Relaxed point defects in Ca3In2P4 (C2/c)

Each is one defect in a periodic cell, named by the atoms that it adds and removes. Nearby atoms may have rearranged, and its site needn't be the most stable one. Unless it was free, the lattice is the bulk crystal's, which may come from another functional.

Ca in place of one P atom (Ca19In12P23, charge +4, atomic moments summing to 0.4 μB), loosely relaxed in r2SCAN:
54
Lattice="0 10.0246 0 -6.5511 5.0123 7.0079 12.7547 0 7.0051" pbc="T T T"
Ca -0.207 10.831 1.617
In 2.83 1.204 2.533
In 3.996 3.908 2.889
P 1.4 3.329 3.002
P 5.188 1.606 3.185
Ca -1.697 3.737 3.281
P 1.878 9.053 3.291
Ca 1.538 6.177 3.649
P -1.456 6.568 3.729
P -1.802 10.883 3.897
P 4.494 6.064 4.044
In -3.948 6.2 4.292
Ca 4.79 8.944 4.285
Ca -0.333 8.674 5.146
Ca 0.715 11.805 5.209
Ca 6.316 4.079 5.349
In 10.228 1.24 6.311
In -2.612 11.124 6.278
In 3.754 6.294 6.464
P 7.671 1.7 6.615
P 8.222 5.929 6.679
P 1.262 6.795 6.653
P -5.122 11.599 6.711
P -4.465 5.792 6.861
Ca 11.205 6.167 6.917
Ca 7.868 8.748 6.912
Ca -1.569 6.15 6.951
P -1.205 13.211 7.009
Ca -4.972 8.702 7.086
P 4.805 8.548 7.293
P 10.771 8.984 7.297
P 11.382 3.274 7.366
P 4.163 3.969 7.433
P -1.912 9.061 7.445
In 2.208 9.022 7.575
In 8.843 3.728 7.745
Ca 1.318 4.251 7.819
Ca 5.118 11.407 7.833
In -3.888 13.49 7.854
Ca 6.363 5.937 8.838
Ca -0.244 11.14 8.95
In 10.123 8.668 9.705
In 3.753 3.809 9.998
P 1.654 9.177 10.054
P 8.12 3.975 10.18
P 7.639 8.296 10.283
Ca 4.649 8.763 10.376
P 1.192 13.451 10.549
Ca 1.484 6.373 10.716
Ca 7.898 11.186 10.781
P 4.936 11.666 10.848
P 4.489 6.002 10.958
In 2.368 11.252 11.281
Ca 6.299 14.004 12.344

Ca in place of one P atom (Ca19In12P23, charge -2, atomic moments summing to 0.3 μB), relaxed in r2SCAN:
54
Lattice="0 10.0246 0 -6.5511 5.0123 7.0079 12.7547 0 7.0051" pbc="T T T"
Ca 0.085 10.722 1.621
In 3.177 4.028 2.527
Ca -0.126 3.674 2.89
In -2.195 8.987 3.079
P 1.881 9.006 3.178
Ca 4.813 8.769 3.443
P 4.946 1.69 3.641
P -1.914 11.643 3.641
P 4.557 5.939 3.911
Ca 1.668 6.352 3.939
In 2.204 1.562 4.007
P -1.168 5.979 4.205
Ca -2.82 3.843 5.024
Ca 6.318 4.017 5.172
Ca 0.011 8.856 5.309
In -2.384 11.125 6.131
In 10.288 1.186 6.273
In 3.892 6.218 6.34
P -4.992 11.694 6.278
Ca -4.858 8.687 6.429
P -4.469 5.797 6.52
Ca 4.708 11.197 6.526
P 1.787 10.908 6.556
P 7.767 1.661 6.749
P 8.304 6.006 6.659
Ca 11.314 6.251 6.75
P 1.385 6.643 6.852
Ca 1.477 3.684 7.15
P 11.558 3.315 7.168
Ca -1.57 6.195 7.323
P -1.941 8.999 7.301
P 4.493 3.959 7.371
P 5.029 8.368 7.358
Ca 8.004 8.802 7.372
P 10.904 9.016 7.398
P -1.499 13.225 7.552
In 9.008 3.791 7.712
In 2.477 8.795 7.779
In -4.08 13.507 7.857
Ca 6.234 5.999 8.686
Ca -0.127 10.861 8.779
In 3.771 3.747 9.78
P 7.981 4.252 9.974
P 1.229 13.344 10.093
P 1.816 9.048 10.213
P 7.743 8.534 10.315
Ca 7.858 11.449 10.261
Ca 4.757 8.821 10.412
Ca 1.343 6.23 10.647
P 4.338 6.001 10.832
In 9.026 6.427 10.95
P 4.915 11.728 10.894
In 2.348 11.314 11.237
Ca 6.237 14.122 12.19

Ca in place of one In atom (Ca19In11P24, charge -1), loosely relaxed in r2SCAN:
54
Lattice="0 10.0246 0 -6.5511 5.0123 7.0079 12.7547 0 7.0051" pbc="T T T"
Ca -0.048 0.939 1.674
In 3.853 3.778 2.811
In -2.537 8.785 2.83
P 1.268 3.577 2.911
P 1.785 8.982 3.071
Ca -1.578 3.812 3.257
Ca 4.765 8.813 3.319
Ca 1.502 6.266 3.655
P 5.086 1.696 3.826
P 4.526 5.993 3.934
P -1.451 6.692 3.893
P -1.871 11.021 3.876
Ca 2.342 1.393 4.155
Ca 6.324 4.026 5.258
Ca -0.046 9.046 5.288
In 10.228 1.219 6.305
In 3.795 6.249 6.337
In -2.587 11.277 6.291
P -5.151 11.678 6.514
P -4.649 5.961 6.615
P 8.22 5.987 6.632
P 7.694 1.636 6.704
P 1.265 6.659 6.702
Ca 11.209 6.229 6.785
P 1.75 10.977 6.76
Ca 4.72 11.221 6.809
Ca -1.692 6.234 6.861
Ca -4.972 8.815 7.1
Ca 7.875 8.774 7.209
P 11.357 3.33 7.299
Ca 1.431 3.755 7.312
P 4.416 4.018 7.413
P 4.923 8.34 7.406
P 10.858 9.024 7.385
P -1.998 9.058 7.387
P -1.504 13.359 7.386
In 8.825 3.76 7.675
In -4.076 13.725 7.701
In 2.363 8.767 7.774
Ca 6.288 5.956 8.752
Ca -0.152 10.942 8.814
In 3.75 3.772 9.843
P 8.147 4.039 10.093
P 7.663 8.362 10.167
P 1.75 9.027 10.214
P 1.205 13.382 10.232
Ca 4.706 8.788 10.359
Ca 7.858 11.267 10.62
Ca 1.38 6.254 10.703
P 4.417 5.98 10.916
P 4.887 11.695 10.865
In 8.775 6.247 11.201
In 2.338 11.271 11.213
Ca 6.255 14.065 12.248

In in place of one P atom (Ca18In13P23, charge -2), loosely relaxed in r2SCAN:
54
Lattice="0 10.0246 0 -6.5511 5.0123 7.0079 12.7547 0 7.0051" pbc="T T T"
Ca -0.027 0.933 1.777
In -2.593 8.805 2.847
In 3.766 3.88 2.882
P 1.822 8.976 3.058
Ca 4.839 8.817 3.243
Ca -1.81 3.835 3.258
In 1.091 3.437 3.512
P 5.081 1.641 3.798
Ca 1.566 6.312 3.756
P -1.48 6.713 3.832
P 4.708 6.077 3.946
P -1.971 11.027 3.88
In 2.511 11.22 4.108
Ca 6.343 4.035 5.226
Ca -0.044 9.108 5.256
In 10.238 1.233 6.302
In 3.85 6.268 6.304
In -2.597 11.23 6.317
P -4.663 5.994 6.621
P 8.219 6.008 6.635
P 1.849 10.907 6.611
P -5.161 11.673 6.577
P 7.694 1.63 6.666
P 1.31 6.684 6.682
Ca 4.746 11.211 6.713
Ca -1.647 6.231 6.779
Ca 11.194 6.242 6.831
Ca 1.461 3.729 6.964
Ca 7.873 8.793 7.237
P 11.335 3.343 7.297
Ca -4.954 8.819 7.319
P 4.463 4.018 7.367
P 4.952 8.352 7.431
P -1.932 9.046 7.417
P 10.84 9.043 7.406
P -1.519 13.358 7.35
In 8.792 3.757 7.648
In -4.05 13.758 7.666
In 2.395 8.751 7.77
Ca 6.258 5.979 8.733
Ca -0.093 10.955 8.736
In 3.774 3.751 9.773
P 8.037 4.055 10.071
P 7.609 8.367 10.147
P 1.245 13.355 10.069
P 1.761 9.027 10.204
Ca 4.693 8.794 10.387
Ca 1.392 6.214 10.677
Ca 7.81 11.253 10.683
P 4.394 5.971 10.9
P 4.877 11.702 10.911
In 8.727 6.277 11.197
In 2.315 11.299 11.21
Ca 6.211 14.075 12.269

In in place of one P atom (Ca18In13P23, charge -1, atomic moments summing to 0.4 μB), loosely relaxed in r2SCAN:
54
Lattice="0 10.0246 0 -6.5511 5.0123 7.0079 12.7547 0 7.0051" pbc="T T T"
Ca -0.052 0.881 1.761
In 3.793 3.832 2.791
In -2.603 8.798 2.848
P 1.83 8.985 3.053
Ca -1.86 3.837 3.324
Ca 4.848 8.801 3.256
In 1.094 3.411 3.48
Ca 1.558 6.333 3.721
P 5.074 1.646 3.794
P -1.487 6.713 3.848
P 4.635 6.028 3.917
P -1.961 11.025 3.87
In 2.527 11.186 4.129
Ca 6.342 4.038 5.226
Ca -0.047 9.106 5.244
In 10.252 1.24 6.32
In 3.848 6.267 6.298
In -2.588 11.259 6.3
P -4.667 6.003 6.638
P 8.226 5.997 6.63
P 1.844 10.927 6.616
P -5.15 11.692 6.588
P 7.71 1.646 6.676
P 1.305 6.68 6.658
Ca 4.757 11.221 6.728
Ca 11.199 6.235 6.839
Ca -1.653 6.251 6.8
Ca 1.468 3.743 7.108
Ca -4.932 8.835 7.203
Ca 7.878 8.792 7.232
P -1.497 13.372 7.337
P 11.369 3.334 7.377
P 4.446 4.021 7.372
P 4.953 8.351 7.399
P 10.842 9.037 7.41
P -1.938 9.06 7.371
In 8.804 3.763 7.673
In 2.401 8.753 7.746
In -4.028 13.772 7.66
Ca 6.257 5.981 8.734
Ca -0.1 10.947 8.738
In 3.776 3.754 9.796
P 8.028 4.069 10.083
P 1.239 13.351 10.101
P 7.603 8.377 10.165
P 1.741 9.022 10.173
Ca 4.688 8.798 10.349
Ca 1.401 6.215 10.696
Ca 7.804 11.266 10.674
P 4.394 5.981 10.911
P 4.878 11.697 10.905
In 8.717 6.288 11.21
In 2.326 11.276 11.206
Ca 6.208 14.076 12.276

In in place of one Ca atom (Ca17In13P24, charge +1), relaxed in r2SCAN:
54
Lattice="0 10.0246 0 -6.5511 5.0123 7.0079 12.7547 0 7.0051" pbc="T T T"
Ca -0.032 0.978 1.741
In 3.84 3.773 2.792
In -2.562 8.802 2.847
P 1.298 3.345 3.067
P 1.788 9.04 3.159
Ca -1.638 3.806 3.253
Ca 4.762 8.8 3.377
P 4.97 1.672 3.832
Ca 1.483 6.188 3.78
P 4.474 5.987 3.912
P -1.445 6.69 3.873
P -1.922 11.038 3.905
In 2.406 11.315 4.19
Ca 6.271 4.049 5.249
Ca -0.127 9.104 5.267
In 10.226 1.268 6.322
In 3.835 6.286 6.329
In -2.594 11.31 6.329
P 7.681 1.692 6.634
P -4.638 5.989 6.636
P 8.119 6.036 6.593
P -5.139 11.729 6.643
P 1.791 11.098 6.656
Ca -1.664 6.239 6.842
Ca 11.174 6.285 6.844
P 1.304 6.535 6.786
Ca 4.779 11.232 6.765
Ca -4.98 8.809 7.147
P 11.339 3.388 7.307
Ca 7.895 8.838 7.277
P 4.16 3.965 7.364
P 4.897 8.39 7.364
P -2.005 9.065 7.39
P 10.84 9.078 7.412
P -1.443 13.376 7.422
In 1.437 3.753 7.479
In 8.795 3.811 7.652
In 2.352 8.798 7.746
In -4.058 13.802 7.741
Ca 6.278 6.022 8.788
Ca -0.171 10.999 8.764
In 3.806 3.777 9.888
P 8.082 4.065 10.073
P 1.662 9.071 10.143
P 1.209 13.398 10.111
P 7.635 8.373 10.198
Ca 4.686 8.82 10.383
Ca 1.379 6.268 10.635
Ca 7.841 11.287 10.704
P 4.384 6.014 10.914
P 4.875 11.705 10.928
In 8.769 6.25 11.208
In 2.326 11.273 11.191
Ca 6.245 14.108 12.297
